Relaxed point defects in CaTi2O5 (Pmmn)

Each is one defect in a periodic cell, named by the atoms that it adds and removes. Nearby atoms may have rearranged, and its site needn't be the most stable one. Unless it was free, the lattice is the bulk crystal's, which may come from another functional.

Zn in place of one Ti atom (Ca12O60Ti23Zn), loosely relaxed in r2SCAN:
96
Lattice="0 0 9.8044 10.8216 0 0 0 11.5994 0" pbc="T T T"
O 4.494 7.263 0.223
O 8.13 7.263 0.222
O 4.523 10.135 0.224
O 8.102 10.135 0.224
O 0.902 7.976 0.322
O 0.902 9.502 0.402
Ca 0.902 2.933 0.718
Ca 4.507 2.901 0.701
Ca 8.118 2.901 0.701
Ti 4.497 6.914 1.925
Ti 8.126 6.914 1.924
Ti 4.52 10.457 1.921
Ti 8.106 10.457 1.921
Zn 0.899 6.96 2.062
Ti 0.902 10.36 2.12
O 0.902 0.836 2.341
O 4.511 0.869 2.301
O 8.115 0.869 2.301
O 2.715 2.894 2.281
O 6.312 2.887 2.277
O 9.91 2.894 2.28
O 0.901 4.874 2.311
O 4.514 4.897 2.275
O 8.109 4.897 2.275
O 6.312 6.667 2.616
O 4.534 8.703 2.62
O 8.091 8.703 2.619
O 2.714 10.717 2.602
O 6.313 10.722 2.6
O 9.912 10.717 2.601
O 2.766 6.68 2.672
O 9.854 6.679 2.674
O 0.901 8.79 2.878
Ti 2.709 1.148 2.985
Ti 6.313 1.132 2.986
Ti 9.917 1.148 2.985
Ti 2.694 4.696 2.989
Ti 6.312 4.666 2.976
Ti 9.93 4.695 2.989
Ca 6.313 8.687 4.21
Ca 2.758 8.631 4.254
Ca 9.866 8.631 4.254
O 2.712 1.472 4.677
O 6.313 1.462 4.676
O 9.914 1.472 4.677
O 2.709 4.336 4.679
O 6.313 4.329 4.667
O 9.917 4.336 4.679
O 4.542 7.242 5.136
O 8.083 7.243 5.137
O 0.901 7.251 5.149
O 4.509 10.139 5.115
O 8.117 10.139 5.115
O 0.902 10.184 5.124
Ca 0.902 2.913 5.559
Ca 4.507 2.908 5.569
Ca 8.118 2.908 5.569
Ti 0.901 6.946 6.83
Ti 4.526 6.913 6.821
Ti 8.098 6.913 6.822
Ti 0.902 10.473 6.807
Ti 4.519 10.485 6.799
Ti 8.107 10.485 6.799
O 0.902 0.868 7.211
O 4.505 0.887 7.198
O 8.12 0.887 7.198
O 2.695 2.901 7.182
O 6.313 2.899 7.171
O 9.931 2.901 7.182
O 0.902 4.939 7.214
O 4.509 4.912 7.203
O 8.117 4.912 7.203
O 2.714 6.694 7.52
O 6.312 6.657 7.526
O 9.911 6.694 7.519
O 0.902 8.715 7.507
O 4.565 8.702 7.482
O 8.061 8.703 7.482
O 2.714 10.712 7.516
O 6.313 10.742 7.482
O 9.912 10.712 7.516
Ti 2.705 1.137 7.882
Ti 6.313 1.141 7.882
Ti 9.921 1.137 7.882
Ti 2.706 4.663 7.879
Ti 6.313 4.651 7.891
Ti 9.92 4.663 7.879
Ca 2.854 8.698 9.032
Ca 9.771 8.697 9.032
Ca 6.313 8.68 9.137
O 2.682 1.443 9.576
O 9.944 1.442 9.576
O 6.313 1.466 9.57
O 2.691 4.346 9.569
O 6.313 4.319 9.576
O 9.936 4.346 9.569

Zn in place of one Ti atom (Ca12O60Ti23Zn, charge +2), loosely relaxed in r2SCAN:
96
Lattice="0 0 9.8044 10.8216 0 0 0 11.5994 0" pbc="T T T"
O 4.585 7.315 0.157
O 8.271 7.261 0.186
O 0.879 10.15 0.23
O 4.515 10.174 0.278
O 8.104 10.159 0.294
O 1.33 7.337 0.51
Ca 0.907 2.808 0.718
Ca 4.491 2.872 0.67
Ca 8.046 2.85 0.751
Zn 0.13 5.924 0.895
Ti 4.561 6.957 1.837
O 1.741 7.789 1.834
Ti 8.142 6.89 1.879
Ti 0.898 10.71 1.852
Ti 4.499 10.431 1.976
Ti 8.114 10.41 1.995
O 0.887 0.956 2.247
O 2.773 2.859 2.315
O 6.235 2.854 2.323
O 0.825 4.683 2.313
O 8.072 4.869 2.314
O 4.414 5.011 2.325
O 4.478 0.796 2.407
O 8.116 0.799 2.418
O 9.804 2.864 2.362
O 9.898 6.597 2.526
O 6.311 6.666 2.545
O 2.639 6.794 2.482
O 8.117 8.643 2.643
O 4.496 8.668 2.648
O 2.603 10.633 2.644
O 10.018 10.595 2.63
O 6.304 10.677 2.633
Ti 2.598 4.643 2.946
Ti 6.252 4.661 2.974
Ti 2.721 1.136 3.055
Ti 6.293 1.097 3.065
Ti 9.882 1.144 3.063
Ti 9.858 4.662 3.087
Ca 6.315 8.645 4.236
Ca 9.863 8.573 4.248
Ca 2.792 8.695 4.324
O 2.636 4.36 4.638
O 2.683 1.483 4.729
O 6.299 1.466 4.74
O 9.934 1.474 4.742
O 6.278 4.358 4.663
O 9.864 4.367 4.783
O 0.938 7.348 5.108
O 0.891 10.096 5.091
O 8.139 10.134 5.077
O 4.516 10.16 5.088
O 4.503 7.268 5.186
O 8.111 7.255 5.185
Ca 8.087 2.942 5.627
Ca 0.898 2.952 5.613
Ca 4.501 2.972 5.609
Ti 0.928 6.996 6.794
Ti 0.895 10.494 6.773
Ti 4.521 10.526 6.774
Ti 8.115 10.525 6.755
Ti 4.514 6.972 6.885
Ti 8.115 6.976 6.884
O 0.888 0.91 7.197
O 4.505 0.926 7.198
O 8.122 0.932 7.187
O 2.695 2.95 7.208
O 6.311 2.962 7.221
O 9.929 2.966 7.249
O 0.907 4.981 7.164
O 4.505 4.965 7.289
O 8.132 4.972 7.302
O 2.703 10.759 7.445
O 2.695 6.729 7.541
O 9.955 6.727 7.511
O 4.524 8.772 7.509
O 8.115 8.771 7.512
O 6.322 10.775 7.457
O 9.912 10.761 7.484
O 6.319 6.718 7.555
O 0.9 8.744 7.553
Ti 2.696 1.162 7.871
Ti 6.309 1.176 7.88
Ti 9.911 1.166 7.892
Ti 2.695 4.704 7.922
Ti 9.954 4.731 7.853
Ti 6.31 4.709 7.966
Ca 2.777 8.827 9.108
Ca 6.327 8.788 9.107
Ca 9.86 8.892 9.088
O 2.693 1.452 9.572
O 6.302 1.473 9.577
O 9.893 1.509 9.587
O 2.601 4.37 9.614
O 10.13 4.56 9.627
O 6.303 4.349 9.652

Zn in place of one Ti atom (Ca12O60Ti23Zn, charge +4), loosely relaxed in r2SCAN:
96
Lattice="0 0 9.8044 10.8216 0 0 0 11.5994 0" pbc="T T T"
O 4.565 7.34 0.137
O 0.922 10.118 0.208
O 8.072 10.06 0.285
O 4.481 10.193 0.264
O 9.05 7.05 0.473
Ca 0.898 2.807 0.64
Ca 4.492 2.885 0.643
Ca 8.089 2.872 0.717
O 1.221 7.335 0.667
Zn 10.671 5.929 0.756
Ti 4.602 6.973 1.808
Ti 0.899 10.73 1.813
O 1.503 7.666 1.972
Ti 8.108 10.426 1.967
Ti 4.481 10.453 1.957
Ti 8.297 6.911 2.103
O 0.889 0.97 2.221
O 0.756 4.827 2.176
O 2.707 2.891 2.282
O 6.247 2.896 2.3
O 4.467 0.827 2.373
O 8.121 0.816 2.376
O 9.871 2.895 2.381
O 8.137 4.903 2.43
O 4.384 5.075 2.358
O 6.373 6.686 2.407
O 2.525 6.863 2.508
O 4.463 8.658 2.625
O 2.591 10.631 2.632
O 10.019 10.609 2.595
O 6.297 10.683 2.595
O 8.144 8.674 2.692
Ti 2.57 4.652 2.9
Ti 2.71 1.143 3.03
Ti 6.291 1.119 3.021
Ti 9.891 1.138 3.043
Ti 6.252 4.672 2.962
O 9.901 6.625 3.018
Ti 9.89 4.65 3.202
Ca 6.287 8.712 4.244
Ca 2.809 8.745 4.366
Ca 9.883 8.693 4.351
O 2.553 4.362 4.58
O 6.259 4.372 4.645
O 9.927 1.423 4.726
O 2.691 1.485 4.701
O 6.294 1.475 4.696
O 9.906 4.289 4.881
O 4.533 10.204 5.05
O 8.061 7.294 5.14
O 0.982 7.395 5.101
O 0.899 10.121 5.088
O 8.103 10.147 5.112
O 4.524 7.263 5.164
Ca 0.91 2.867 5.63
Ca 8.065 2.876 5.622
Ca 4.497 2.967 5.607
Ti 4.518 10.548 6.742
Ti 0.937 6.984 6.775
Ti 8.099 6.964 6.842
Ti 0.902 10.496 6.78
Ti 8.097 10.506 6.797
Ti 4.522 6.965 6.863
O 0.915 4.968 7.149
O 0.889 0.89 7.218
O 4.509 0.924 7.191
O 8.107 0.899 7.207
O 2.7 2.937 7.202
O 6.309 2.946 7.219
O 9.907 2.905 7.222
O 8.114 4.966 7.231
O 4.506 4.958 7.257
O 9.943 6.704 7.433
O 2.708 10.754 7.433
O 2.699 6.723 7.547
O 4.507 8.779 7.458
O 9.91 10.739 7.477
O 6.303 10.763 7.486
O 6.323 6.719 7.579
O 0.905 8.731 7.552
O 8.105 8.731 7.557
Ti 9.94 4.676 7.752
Ti 9.904 1.129 7.905
Ti 2.706 1.158 7.877
Ti 6.303 1.174 7.904
Ti 2.701 4.698 7.911
Ti 6.308 4.701 7.947
Ca 2.779 8.843 9.044
Ca 6.232 8.88 9.046
Ca 9.904 8.923 9.069
O 10.061 4.42 9.527
O 2.708 1.445 9.579
O 6.307 1.484 9.601
O 9.887 1.458 9.602
O 2.63 4.371 9.608
O 6.328 4.368 9.644

Zn in place of one Ti atom (Ca12O60Ti23Zn, charge -1, atomic moments summing to 0.8 μB), loosely relaxed in r2SCAN:
96
Lattice="0 0 9.8044 10.8216 0 0 0 11.5994 0" pbc="T T T"
O 0.901 7.455 0.095
O 4.484 7.262 0.237
O 8.141 7.262 0.236
O 4.534 10.137 0.241
O 8.092 10.137 0.241
O 0.902 9.92 0.269
Ca 0.902 2.908 0.739
Ca 4.507 2.892 0.711
Ca 8.118 2.892 0.711
Zn 0.901 6.915 1.922
Ti 4.493 6.908 1.934
Ti 8.131 6.908 1.934
Ti 4.514 10.454 1.936
Ti 8.112 10.454 1.936
Ti 0.902 10.382 1.976
O 0.902 0.862 2.338
O 4.517 0.868 2.312
O 8.108 0.868 2.312
O 2.733 2.881 2.289
O 6.312 2.878 2.283
O 9.892 2.88 2.288
O 0.901 4.823 2.324
O 4.518 4.887 2.276
O 8.106 4.886 2.276
O 6.312 6.658 2.627
O 4.531 8.693 2.631
O 8.094 8.693 2.63
O 2.719 10.723 2.597
O 6.313 10.716 2.633
O 9.906 10.723 2.597
O 2.764 6.652 2.677
O 9.859 6.652 2.678
O 0.901 8.758 2.741
Ti 2.704 1.13 2.994
Ti 6.313 1.123 3.001
Ti 9.92 1.129 2.994
Ti 2.693 4.686 2.993
Ti 6.312 4.66 2.975
Ti 9.931 4.686 2.993
Ca 2.698 8.638 4.2
Ca 9.926 8.637 4.2
Ca 6.313 8.684 4.217
O 2.709 1.465 4.688
O 6.313 1.466 4.692
O 9.917 1.465 4.688
O 2.711 4.331 4.686
O 6.313 4.329 4.669
O 9.914 4.331 4.686
O 4.507 10.13 5.131
O 8.12 10.13 5.13
O 0.904 10.167 5.119
O 0.9 7.254 5.163
O 4.533 7.262 5.161
O 8.089 7.261 5.161
Ca 0.902 2.917 5.57
Ca 4.505 2.915 5.575
Ca 8.12 2.915 5.575
Ti 4.517 6.94 6.847
Ti 8.107 6.94 6.847
Ti 0.901 6.957 6.847
Ti 0.902 10.487 6.8
Ti 4.511 10.478 6.813
Ti 8.115 10.478 6.813
O 0.902 0.897 7.201
O 4.508 0.895 7.197
O 8.117 0.895 7.196
O 2.706 2.914 7.182
O 6.313 2.912 7.176
O 9.92 2.914 7.182
O 0.902 4.937 7.23
O 4.512 4.926 7.216
O 8.114 4.926 7.217
O 2.711 6.692 7.523
O 6.313 6.678 7.546
O 9.914 6.692 7.523
O 0.902 8.732 7.485
O 4.533 8.715 7.527
O 8.092 8.715 7.527
O 2.709 10.739 7.498
O 6.313 10.743 7.49
O 9.916 10.738 7.497
Ti 2.705 1.146 7.88
Ti 6.312 1.145 7.876
Ti 9.92 1.146 7.879
Ti 2.707 4.672 7.892
Ti 6.313 4.666 7.901
Ti 9.919 4.672 7.892
Ca 2.743 8.721 9.106
Ca 9.882 8.721 9.106
Ca 6.313 8.689 9.157
O 2.699 1.466 9.57
O 6.312 1.47 9.565
O 9.924 1.465 9.57
O 2.697 4.339 9.58
O 6.314 4.321 9.585
O 9.932 4.339 9.58

Zn in place of one Ti atom (Ca12O60Ti23Zn, charge +1, atomic moments summing to 0.9 μB), loosely relaxed in r2SCAN:
96
Lattice="0 0 9.8044 10.8216 0 0 0 11.5994 0" pbc="T T T"
O 4.507 7.262 0.213
O 8.118 7.262 0.213
O 4.511 10.135 0.225
O 8.113 10.135 0.225
O 0.902 7.945 0.357
O 0.902 9.462 0.442
Ca 0.902 2.902 0.646
Ca 4.507 2.897 0.684
Ca 8.117 2.897 0.684
Ti 4.507 6.931 1.907
Ti 8.118 6.931 1.906
Ti 4.515 10.464 1.917
Ti 8.111 10.464 1.917
Zn 0.904 6.937 2.135
Ti 0.903 10.35 2.137
O 0.902 0.826 2.331
O 4.501 0.881 2.303
O 8.124 0.879 2.303
O 2.667 2.911 2.279
O 6.313 2.899 2.277
O 9.958 2.911 2.279
O 0.902 4.932 2.302
O 4.509 4.913 2.299
O 8.116 4.914 2.299
O 6.313 6.675 2.58
O 4.515 8.697 2.612
O 8.11 8.696 2.613
O 2.709 10.712 2.619
O 6.312 10.722 2.585
O 9.917 10.712 2.618
O 2.735 6.677 2.662
O 9.893 6.677 2.661
O 0.902 8.759 2.889
Ti 2.701 1.14 2.988
Ti 6.313 1.138 2.982
Ti 9.924 1.141 2.987
Ti 2.726 4.677 3.001
Ti 6.313 4.664 2.985
Ti 9.9 4.676 3
Ca 6.313 8.691 4.212
Ca 2.76 8.658 4.29
Ca 9.865 8.659 4.29
O 2.705 1.473 4.674
O 6.313 1.464 4.67
O 9.92 1.473 4.674
O 2.72 4.333 4.686
O 6.313 4.333 4.672
O 9.906 4.333 4.686
O 0.902 7.249 5.147
O 4.532 7.237 5.118
O 8.094 7.238 5.118
O 4.517 10.145 5.106
O 8.107 10.145 5.106
O 0.902 10.183 5.114
Ca 0.901 2.903 5.581
Ca 4.513 2.898 5.587
Ca 8.111 2.898 5.587
Ti 0.901 6.943 6.83
Ti 4.525 6.91 6.808
Ti 8.099 6.91 6.808
Ti 0.902 10.476 6.802
Ti 4.521 10.487 6.791
Ti 8.103 10.487 6.792
O 0.901 0.867 7.21
O 4.507 0.886 7.196
O 8.117 0.886 7.197
O 2.694 2.899 7.189
O 6.312 2.899 7.182
O 9.93 2.899 7.189
O 0.901 4.94 7.216
O 4.508 4.913 7.203
O 8.116 4.914 7.203
O 2.715 6.695 7.518
O 6.312 6.661 7.51
O 9.909 6.695 7.518
O 0.901 8.716 7.513
O 4.559 8.701 7.469
O 8.066 8.701 7.469
O 2.714 10.71 7.507
O 6.312 10.738 7.488
O 9.911 10.71 7.506
Ti 2.707 1.133 7.881
Ti 6.312 1.139 7.889
Ti 9.917 1.133 7.881
Ti 2.707 4.665 7.882
Ti 6.312 4.656 7.894
Ti 9.918 4.665 7.882
Ca 2.844 8.698 9.017
Ca 9.781 8.698 9.017
Ca 6.312 8.706 9.107
O 2.686 1.438 9.577
O 9.939 1.438 9.577
O 6.312 1.465 9.578
O 2.692 4.347 9.574
O 6.313 4.326 9.582
O 9.933 4.347 9.574

Zn in place of one Ti atom (Ca12O60Ti23Zn, charge +3, atomic moments summing to 0.9 μB), loosely relaxed in r2SCAN:
96
Lattice="0 0 9.8044 10.8216 0 0 0 11.5994 0" pbc="T T T"
O 4.561 7.347 0.15
O 0.919 10.112 0.219
O 8.073 10.068 0.29
O 4.481 10.189 0.271
O 9.042 7.066 0.464
Ca 4.49 2.883 0.647
O 1.26 7.317 0.644
Ca 0.891 2.822 0.662
Ca 8.09 2.876 0.727
Zn 10.673 5.93 0.76
Ti 4.601 6.973 1.822
Ti 0.897 10.73 1.825
O 1.544 7.663 1.946
Ti 4.483 10.446 1.967
Ti 8.109 10.42 1.976
Ti 8.306 6.906 2.092
O 0.889 0.969 2.222
O 0.766 4.829 2.184
O 2.717 2.885 2.279
O 6.248 2.891 2.299
O 4.468 0.822 2.375
O 8.119 0.812 2.378
O 9.858 2.891 2.384
O 8.139 4.9 2.4
O 4.388 5.067 2.352
O 6.367 6.688 2.425
O 2.547 6.845 2.505
O 4.468 8.665 2.636
O 2.59 10.63 2.638
O 10.019 10.603 2.598
O 6.297 10.685 2.603
O 8.133 8.678 2.696
Ti 2.562 4.651 2.893
Ti 2.711 1.146 3.026
Ti 6.293 1.117 3.022
Ti 9.887 1.152 3.042
Ti 6.261 4.677 2.952
O 9.883 6.636 3.018
Ti 9.905 4.67 3.194
Ca 6.294 8.7 4.248
Ca 2.799 8.738 4.361
Ca 9.867 8.66 4.356
O 2.56 4.358 4.577
O 6.267 4.375 4.636
O 9.925 1.43 4.727
O 2.693 1.485 4.7
O 6.294 1.474 4.696
O 9.918 4.302 4.873
O 0.985 7.38 5.108
O 0.893 10.121 5.087
O 4.527 10.2 5.055
O 8.107 10.153 5.114
O 4.514 7.263 5.17
O 8.03 7.287 5.17
Ca 0.909 2.878 5.623
Ca 8.071 2.889 5.611
Ca 4.498 2.972 5.596
Ti 4.515 10.548 6.746
Ti 0.936 6.979 6.778
Ti 0.9 10.495 6.774
Ti 8.097 10.507 6.795
Ti 4.518 6.964 6.869
Ti 8.092 6.967 6.856
O 0.919 4.962 7.145
O 0.889 0.894 7.208
O 4.505 0.924 7.189
O 8.108 0.904 7.202
O 2.703 2.937 7.199
O 6.302 2.948 7.212
O 9.907 2.907 7.209
O 8.109 4.959 7.236
O 4.505 4.959 7.252
O 9.944 6.701 7.434
O 2.705 10.755 7.433
O 0.902 8.733 7.547
O 4.507 8.78 7.464
O 9.912 10.743 7.477
O 6.301 10.764 7.484
O 2.699 6.725 7.554
O 6.314 6.72 7.596
O 8.106 8.742 7.564
Ti 9.941 4.678 7.75
Ti 9.904 1.135 7.896
Ti 2.701 1.16 7.874
Ti 6.303 1.176 7.895
Ti 2.699 4.697 7.911
Ti 6.307 4.701 7.947
Ca 2.774 8.843 9.046
Ca 6.236 8.88 9.052
Ca 9.9 8.918 9.071
O 10.071 4.416 9.517
O 2.698 1.446 9.575
O 6.307 1.477 9.59
O 9.892 1.462 9.594
O 2.632 4.371 9.604
O 6.323 4.369 9.641

Zn in place of one Ti atom (Ca24O120Ti47Zn, charge -2), relaxed in r2SCAN:
192
Lattice="-10.8216 0 -9.8044 -10.8216 0 9.8044 0 11.5994 -9.8044" pbc="T T T"
Ti -9.919 10.459 -17.64
O -11.728 10.714 -16.984
Ca -11.715 8.674 -15.345
O -13.528 10.123 -14.463
O -9.919 10.167 -14.523
O -9.919 7.256 -14.379
Ti -13.542 6.928 -12.781
Ti -17.138 10.455 -12.774
Ti -13.526 10.458 -12.773
Ti -9.92 10.507 -12.829
Ti -6.313 10.458 -12.773
Ti -9.92 6.953 -12.667
O -9.92 4.901 -12.353
O -9.92 8.771 -12.159
O -11.76 6.657 -12.135
O -8.079 6.657 -12.134
O -13.53 8.695 -12.079
O -6.31 8.695 -12.079
O -15.332 10.719 -12.092
O -11.723 10.748 -12.132
O -8.116 10.748 -12.132
O -4.508 10.719 -12.092
Ti -11.727 4.671 -11.693
Ca -11.652 8.647 -10.458
Ca -8.188 8.646 -10.458
Ca -15.302 8.686 -10.458
Ca -4.537 8.686 -10.457
O -11.721 1.459 -10.024
O -11.761 4.303 -10.016
O -8.078 4.303 -10.016
O -9.92 7.238 -10.015
O -13.519 7.246 -9.573
O -6.321 7.246 -9.573
O -13.528 10.131 -9.56
O -6.312 10.131 -9.56
O -9.92 10.158 -9.597
O -17.129 7.263 -9.54
O -17.124 10.12 -9.542
O -2.714 10.121 -9.542
Ca -13.529 2.893 -9.095
Ca -9.92 2.919 -9.066
Zn -9.921 6.905 -8.185
Ti -17.125 6.924 -7.852
Ti -13.498 6.902 -7.878
Ti -6.342 6.902 -7.878
Ti -2.715 6.924 -7.852
Ti -13.521 10.449 -7.869
Ti -9.92 10.418 -7.886
Ti -6.318 10.449 -7.869
Ti -17.13 10.454 -7.852
Ti -2.71 10.454 -7.852
O -13.538 0.863 -7.487
O -9.92 0.873 -7.478
O -15.344 2.884 -7.515
O -11.765 2.88 -7.508
O -8.075 2.88 -7.508
O -9.92 4.788 -7.483
O -17.135 4.908 -7.495
O -13.541 4.883 -7.508
O -6.298 4.883 -7.508
O -11.757 6.648 -7.183
O -8.082 6.648 -7.183
O -18.939 6.663 -7.176
O -15.331 6.663 -7.175
O -4.509 6.663 -7.175
O -13.548 8.687 -7.174
O -9.919 8.731 -7.211
O -6.292 8.687 -7.175
O -18.933 10.714 -7.179
O -15.33 10.711 -7.173
O -11.737 10.727 -7.19
O -8.102 10.727 -7.189
O -4.51 10.711 -7.173
O -20.741 8.681 -7.143
O -17.138 8.689 -7.149
O -2.701 8.689 -7.148
Ti -11.73 1.142 -6.806
Ti -8.109 1.142 -6.806
Ti -15.322 4.657 -6.813
Ti -11.694 4.7 -6.81
Ti -8.145 4.701 -6.81
Ti -4.517 4.657 -6.813
Ca -11.674 8.612 -5.665
Ca -8.165 8.611 -5.665
Ca -15.315 8.686 -5.573
Ca -4.524 8.686 -5.573
Ca -18.946 8.674 -5.54
O -15.333 1.462 -5.116
O -11.726 1.469 -5.113
O -8.114 1.469 -5.113
O -4.507 1.462 -5.116
O -18.934 4.318 -5.124
O -15.326 4.322 -5.122
O -11.717 4.34 -5.112
O -8.122 4.34 -5.112
O -4.514 4.322 -5.121
O -17.111 7.259 -4.668
O -2.728 7.259 -4.668
O -17.133 10.123 -4.658
O -13.519 10.112 -4.652
O -6.32 10.112 -4.652
O -13.529 7.261 -4.638
O -9.919 7.265 -4.603
O -6.311 7.261 -4.638
O -9.92 10.104 -4.644
Ca -17.132 2.899 -4.205
Ca -13.515 2.913 -4.222
Ca -9.92 2.931 -4.224
Ca -6.325 2.914 -4.222
Ca -2.708 2.899 -4.205
Ti -17.119 6.928 -2.976
Ti -13.526 6.936 -2.952
Ti -6.314 6.936 -2.952
Ti -13.522 10.455 -2.97
Ti -9.92 10.455 -2.966
Ti -9.92 6.941 -2.923
O -17.136 0.876 -2.596
O -13.533 0.881 -2.594
O -9.92 0.911 -2.596
O -6.307 0.881 -2.594
O -2.704 0.876 -2.597
O -18.931 2.899 -2.614
O -15.325 2.895 -2.619
O -11.731 2.908 -2.615
O -8.109 2.908 -2.616
O -4.515 2.895 -2.619
O -0.908 2.899 -2.613
O -17.12 4.907 -2.593
O -13.523 4.919 -2.588
O -9.92 4.922 -2.564
O -6.316 4.919 -2.588
O -2.719 4.907 -2.593
O -15.323 6.671 -2.269
O -4.516 6.671 -2.269
O -11.724 10.719 -2.276
O -8.115 10.719 -2.276
O -11.728 6.677 -2.25
O -8.111 6.677 -2.249
O -13.532 8.699 -2.241
O -9.92 8.706 -2.218
O -6.307 8.699 -2.241
Ti -18.94 1.137 -1.909
Ti -15.333 1.13 -1.915
Ti -11.727 1.139 -1.918
Ti -8.113 1.139 -1.918
Ti -4.507 1.13 -1.915
Ti -18.934 4.671 -1.889
Ti -15.326 4.656 -1.906
Ti -11.724 4.663 -1.896
Ti -8.115 4.663 -1.896
Ti -4.514 4.656 -1.906
Ca -11.732 8.705 -0.646
Ca -8.107 8.706 -0.646
O -18.94 1.459 -0.219
O -15.332 1.461 -0.225
O -11.73 1.473 -0.228
O -8.11 1.472 -0.228
O -4.508 1.461 -0.225
O -15.317 4.315 -0.219
O -11.725 4.321 -0.209
O -8.114 4.32 -0.209
O -4.522 4.315 -0.219
O -13.532 7.263 0.264
O -9.92 7.261 0.258
O -9.92 10.122 0.28
Ca -17.132 2.893 0.709
Ca -13.527 2.883 0.701
Ca -9.92 2.875 0.705
Ca -6.313 2.883 0.701
Ti -9.92 6.923 1.946
O -17.124 0.863 2.318
O -13.528 0.876 2.313
O -9.92 0.886 2.337
O -6.312 0.876 2.313
O -15.317 2.885 2.29
O -11.726 2.888 2.289
O -8.114 2.888 2.288
O -13.526 4.908 2.31
O -9.92 4.908 2.313
O -11.722 6.663 2.628
Ti -15.324 1.123 2.999
Ti -11.719 1.115 3.004
Ti -8.12 1.115 3.004
Ti -4.516 1.123 2.999
Ti -11.726 4.649 2.992
Ti -8.113 4.649 2.992
O -11.725 1.464 4.693
O -8.115 1.464 4.693
O -11.727 4.318 4.68
Ca -9.92 2.904 5.61
O -9.92 0.877 7.209
Ti -11.722 1.137 7.896
